Relaxed crystal structures

Sn4GeTe4Se (R3m), relaxed in HSE06+D3:
{"group": "R3m", "cell": {"a": 4.313, "c": 53.723}, "sites": [["Sn", "3a", 0, 0, 0], ["Sn", "3a", 0, 0, 0.1945], ["Sn", "3a", 0, 0, 0.4026], ["Sn", "3a", 0, 0, 0.5974], ["Ge", "3a", 0, 0, 0.8018], ["Te", "3a", 0, 0, 0.1074], ["Te", "3a", 0, 0, 0.302], ["Te", "3a", 0, 0, 0.7046], ["Te", "3a", 0, 0, 0.8994], ["Se", "3a", 0, 0, 0.5019]]}

LiGe3SbTe5 (R3m), relaxed in HSE06+D3:
{"group": "R3m", "cell": {"a": 4.146, "c": 51.638}, "sites": [["Li", "3a", 0, 0, 0], ["Ge", "3a", 0, 0, 0.1951], ["Ge", "3a", 0, 0, 0.3957], ["Ge", "3a", 0, 0, 0.7951], ["Sb", "3a", 0, 0, 0.6004], ["Te", "3a", 0, 0, 0.0997], ["Te", "3a", 0, 0, 0.303], ["Te", "3a", 0, 0, 0.4994], ["Te", "3a", 0, 0, 0.7], ["Te", "3a", 0, 0, 0.8988]]}

SnGe4Te4Se (R3m), relaxed in HSE06+D3:
{"group": "R3m", "cell": {"a": 4.137, "c": 53.08}, "sites": [["Sn", "3a", 0, 0, 0], ["Ge", "3a", 0, 0, 0.1978], ["Ge", "3a", 0, 0, 0.3991], ["Ge", "3a", 0, 0, 0.5965], ["Ge", "3a", 0, 0, 0.799], ["Te", "3a", 0, 0, 0.094], ["Te", "3a", 0, 0, 0.2906], ["Te", "3a", 0, 0, 0.493], ["Te", "3a", 0, 0, 0.8918], ["Se", "3a", 0, 0, 0.6936]]}

Bi3InTe6 (R3m), relaxed in HSE06+D3:
{"group": "R3m", "cell": {"a": 4.284, "c": 59.637}, "sites": [["Bi", "3a", 0, 0, 0], ["Bi", "3a", 0, 0, 0.1017], ["Bi", "3a", 0, 0, 0.503], ["In", "3a", 0, 0, 0.6012], ["Te", "3a", 0, 0, 0.1984], ["Te", "3a", 0, 0, 0.2992], ["Te", "3a", 0, 0, 0.406], ["Te", "3a", 0, 0, 0.6955], ["Te", "3a", 0, 0, 0.802], ["Te", "3a", 0, 0, 0.9102]]}

YBi3Te6 (R3m), relaxed in HSE06+D3:
{"group": "R3m", "cell": {"a": 4.3, "c": 60.607}, "sites": [["Bi", "3a", 0, 0, 0], ["Bi", "3a", 0, 0, 0.0996], ["Bi", "3a", 0, 0, 0.4993], ["Y", "3a", 0, 0, 0.6003], ["Te", "3a", 0, 0, 0.1939], ["Te", "3a", 0, 0, 0.2985], ["Te", "3a", 0, 0, 0.4042], ["Te", "3a", 0, 0, 0.6944], ["Te", "3a", 0, 0, 0.7985], ["Te", "3a", 0, 0, 0.907]]}

Cd5Te4S (R3m), relaxed in HSE06+D3:
{"group": "R3m", "cell": {"a": 4.467, "c": 54.85}, "sites": [["Cd", "3a", 0, 0, 0], ["Cd", "3a", 0, 0, 0.1949], ["Cd", "3a", 0, 0, 0.39], ["Cd", "3a", 0, 0, 0.5973], ["Cd", "3a", 0, 0, 0.7925], ["Te", "3a", 0, 0, 0.1442], ["Te", "3a", 0, 0, 0.5466], ["Te", "3a", 0, 0, 0.7418], ["Te", "3a", 0, 0, 0.949], ["S", "3a", 0, 0, 0.3441]]}
